Crystal record: Y4Ag3AuTe2 (Imm2)

Y4Ag3AuTe2 was built from Y2Cu2Te (P-6m2; itself a constructed crystal) by replacing Cu by Ag, then replacing 25% of the Ag by Au in an ordered pattern.

PBEsol: plane-wave DFT, gave the structure
HSE06: hybrid DFT, relaxed for itself
MACE-MPA-0: machine-learned potential, relaxed for itself

Computing times, on virtual CPUs of a shared AMD EPYC server
Method | k-points | One run
PBEsol | 9×9×9 | 1.9 min on 2 CPUs
r2SCAN | 9×9×9 | 1.8 min on 2 CPUs
HSE06 | 9×9×9 | 2.4 min on 16 CPUs
MACE-MPA-0 | n/a | under 1 s on 1 CPU
One run is the wall time to compute the 10-atom cell from scratch, at fixed geometry with those k-points, plus any analysis of its bands, orbitals and charges, which differs between methods.

HSE06 tends to make a metal's bands too wide and its moments too large, so a GGA is often nearer to measurement. The density of states is a broadened average over interpolated bands, and can be 20% or more from the value at the Fermi level itself.

{"space_group": "Imm2 (No. 44)", "abc_angstrom": [4.516, 14.459, 7.832], "angles": [90, 90, 90], "sites": [["Au", "2a", 0, 0, 0.664], ["Ag", "2b", 0.5, 0, 0.1683], ["Ag", "2b", 0, 0.5, 0.3369], ["Ag", "2a", 0, 0, 0.3292], ["Y", "4d", 0, 0.12, 0.9919], ["Y", "4d", 0, 0.3806, 0.0083], ["Te", "4d", 0, 0.2549, 0.6673]]}

At 0 K, PBEsol finds no imaginary vibration at the zone centre. Its PBEsol energy of mixing from Y2Ag2Te and Y2Au2Te in the P-6m2 structure is −3 meV/atom.

Formation energy (eV/atom): PBEsol gives −0.711, HSE06 gives −0.770, MACE-MPA-0 gives −0.753
Volume per atom (Å³): PBEsol gives 25.57, HSE06 gives 26.74, MACE-MPA-0 gives 26.94
Bulk modulus (GPa): MACE-MPA-0 gives 61
Density of states within 0.4 eV of E_F (states/eV per atom): PBEsol gives 0.88, HSE06 gives 0.70
Shear modulus (GPa): MACE-MPA-0 gives 22

It has no band gap in PBEsol. It has none in HSE06 either. r2SCAN in a DFT program disagrees on the shear modulus, giving 6 GPa.